Relaxed structures: P-31m SrSb2O6(11-20) on P-3c1 Mg4Ta2O9(0001)

1 cell of SrSb2O6(11-20) on 2 of Mg4Ta2O9(0001), with [0001] along [11-20]; the film is strained by −2.9% and −4.0% in the plane and +2.4% along its normal. The learned potential PET-MAD placed the film on the substrate, for up to three pairs of terminations. DFT then relaxed up to 6 Å on each side of the interface, with the rest of the substrate held and the rest of the film rigid, and the same atoms of each slab alone.

The interface (24 Mg, 96 O, 14 Sb, 7 Sr and 12 Ta atoms), relaxed in r2SCAN+rVV10:
153
Lattice="5.1353 0 0 0 8.8946 0 0 0 53.76" pbc="T T F"
Mg 0 2.961 7.162
Mg 2.567 7.409 7.162
O 1.677 0.121 7.55
O 4.188 1.387 7.547
O 1.836 2.927 7.55
O 4.245 4.568 7.55
O 1.62 5.834 7.547
O 4.404 7.374 7.55
Ta 2.567 4.443 8.38
Ta 5.135 8.89 8.38
Mg 2.567 1.479 8.911
Mg 5.135 5.926 8.911
O 0.746 1.298 9.866
O 3.316 3.148 9.868
O 1.068 4.444 9.866
O 3.314 5.745 9.866
O 0.749 7.596 9.868
O 3.635 8.892 9.866
Mg 5.134 2.964 10.734
Mg 2.567 7.412 10.734
Ta 0 0 11.36
Ta 2.568 4.447 11.36
O 4.387 1.55 12.18
O 1.6 3.025 12.18
O 4.284 4.32 12.18
O 1.819 5.997 12.18
O 4.167 7.472 12.18
O 1.716 8.768 12.18
Mg 2.568 1.482 13.133
Mg 0 5.93 13.133
Mg 0 2.965 13.584
Mg 2.568 7.412 13.584
O 3.419 0.127 14.537
O 0.968 1.423 14.537
O 3.316 2.897 14.537
O 0.851 4.574 14.537
O 3.536 5.87 14.537
O 0.748 7.345 14.537
Ta 0 0 15.347
Ta 2.568 4.447 15.347
Mg 2.568 1.482 16.016
Mg 0 5.93 16.016
O 1.486 0 16.849
O 4.393 1.287 16.849
O 1.825 3.161 16.849
O 4.053 4.447 16.849
O 1.825 5.734 16.849
O 4.393 7.608 16.849
Mg 0 2.965 17.681
Mg 2.568 7.412 17.681
Ta 0 0 18.35
Ta 2.568 4.447 18.35
O 0.748 1.55 19.16
O 3.536 3.025 19.16
O 0.851 4.32 19.16
O 3.316 5.997 19.16
O 0.968 7.472 19.16
O 3.419 8.768 19.16
Mg 2.568 1.482 20.113
Mg 0 5.93 20.113
Mg 0 2.965 20.564
Mg 2.568 7.412 20.564
O 1.716 0.127 21.517
O 4.167 1.423 21.517
O 1.819 2.897 21.517
O 4.284 4.574 21.517
O 1.6 5.87 21.517
O 4.387 7.345 21.517
Ta 5.124 0.002 22.334
Ta 2.576 4.449 22.333
Mg 2.564 1.472 22.968
Mg 5.132 5.933 22.963
O 0.763 1.272 23.837
O 3.292 3.142 23.8
O 3.307 5.739 23.831
O 3.638 8.886 23.799
O 1.059 4.455 23.856
O 0.757 7.583 23.878
Mg 2.581 7.406 24.742
Mg 5.118 2.944 24.754
Ta 0.009 0.035 25.336
Ta 2.537 4.369 25.326
O 4.36 1.555 26.044
O 4.255 4.279 26.027
O 4.104 7.549 26.088
O 1.645 2.974 26.177
O 1.857 5.911 26.259
Mg 5.068 5.939 26.375
O 1.586 8.77 26.379
Mg 2.65 1.484 26.914
O 4.665 5.918 28.29
O 3.495 0.366 28.367
Sr 2.384 7.181 28.46
O 3.737 3.025 28.692
Sb 4.7 1.399 29.323
Sb 5.011 4.386 29.305
O 1.012 2.767 29.48
O 0.837 0.101 30.097
O 1.213 5.41 30.38
O 4.034 4.505 30.982
O 3.945 1.352 31.104
O 4.006 7.307 31.201
Sr 2.348 2.982 31.887
Sb 5.118 5.85 31.942
Sb 5.055 8.821 31.92
O 1.091 7.362 32.536
O 0.989 1.22 32.969
O 1.028 4.596 33.056
O 3.961 0.037 33.593
O 3.945 5.696 33.565
O 3.869 2.879 33.971
Sb 4.974 1.374 34.631
Sb 4.972 4.385 34.63
Sr 2.404 7.327 34.63
O 0.943 2.88 35.287
O 0.932 0.094 35.674
O 0.93 5.667 35.672
O 3.88 1.221 36.296
O 3.883 4.536 36.298
O 3.869 7.326 36.679
Sr 2.404 2.88 37.337
Sb 4.974 5.821 37.338
Sb 4.972 8.833 37.337
O 0.943 7.327 37.995
O 0.93 1.219 38.38
O 0.932 4.541 38.381
O 3.883 0.089 39.005
O 3.88 5.668 39.004
O 3.869 2.879 39.386
Sb 4.974 1.374 40.046
Sb 4.972 4.385 40.045
Sr 2.404 7.327 40.045
O 0.943 2.88 40.702
O 0.932 0.094 41.088
O 0.93 5.667 41.087
O 3.844 1.204 41.679
O 3.846 4.553 41.68
O 3.822 7.326 42.096
Sb 4.924 5.819 42.746
Sb 4.923 8.834 42.745
Sr 2.489 2.88 42.812
O 0.88 7.327 43.448
O 0.925 1.249 43.7
O 0.927 4.513 43.704
O 3.816 0.207 44.397
O 3.813 5.549 44.396
O 3.874 2.878 45.103
Sb 0.005 1.361 45.436
Sb 0.001 4.397 45.438
Sr 2.25 7.324 45.532
O 1.083 2.88 46.088
O 0.633 0.002 46.516
O 0.627 5.756 46.519

The strained slab of P-31m SrSb2O6(11-20) alone (42 O, 14 Sb and 7 Sr atoms), relaxed in r2SCAN+rVV10:
63
Lattice="5.1353 0 0 0 8.8946 0 0 0 32" pbc="T T F"
O 4.113 5.627 6.834
O 4.109 8.778 6.836
O 3.62 2.755 7.311
Sr 2.477 7.201 7.806
Sb 4.724 1.243 7.911
Sb 4.725 4.267 7.911
O 0.866 2.755 8.187
O 0.937 0.116 8.943
O 0.938 5.393 8.944
O 3.824 1.126 9.653
O 3.823 4.386 9.651
O 3.899 7.203 9.863
Sr 2.222 2.756 10.495
Sb 4.97 5.695 10.592
Sb 4.971 8.71 10.592
O 0.953 7.202 11.2
O 0.875 1.091 11.675
O 0.874 4.419 11.674
O 3.831 5.587 12.236
O 3.833 8.817 12.238
O 3.74 2.755 12.638
Sb 4.846 1.25 13.297
Sb 4.844 4.261 13.296
Sr 2.276 7.203 13.296
O 0.814 2.756 13.954
O 0.801 5.542 14.338
O 0.803 8.864 14.34
O 3.751 1.097 14.963
O 3.755 4.412 14.964
O 3.74 7.202 15.345
Sr 2.276 2.756 16.004
Sb 4.846 5.697 16.005
Sb 4.844 8.709 16.004
O 0.814 7.203 16.661
O 0.801 1.095 17.046
O 0.803 4.417 17.047
O 3.751 5.544 17.67
O 3.755 8.859 17.672
O 3.74 2.755 18.053
Sb 4.846 1.25 18.712
Sb 4.844 4.261 18.711
Sr 2.276 7.203 18.711
O 0.814 2.756 19.369
O 0.801 5.542 19.753
O 0.803 8.864 19.755
O 3.715 1.079 20.345
O 3.717 4.429 20.346
O 3.694 7.202 20.763
Sb 4.796 5.695 21.412
Sb 4.795 8.709 21.412
Sr 2.36 2.756 21.479
O 0.751 7.202 22.114
O 0.797 1.125 22.367
O 0.799 4.388 22.37
O 3.688 0.083 23.064
O 3.684 5.425 23.062
O 3.746 2.754 23.77
Sb 5.011 1.237 24.102
Sb 5.008 4.273 24.104
Sr 2.122 7.2 24.199
O 0.954 2.755 24.754
O 0.499 5.632 25.185
O 0.505 8.773 25.182
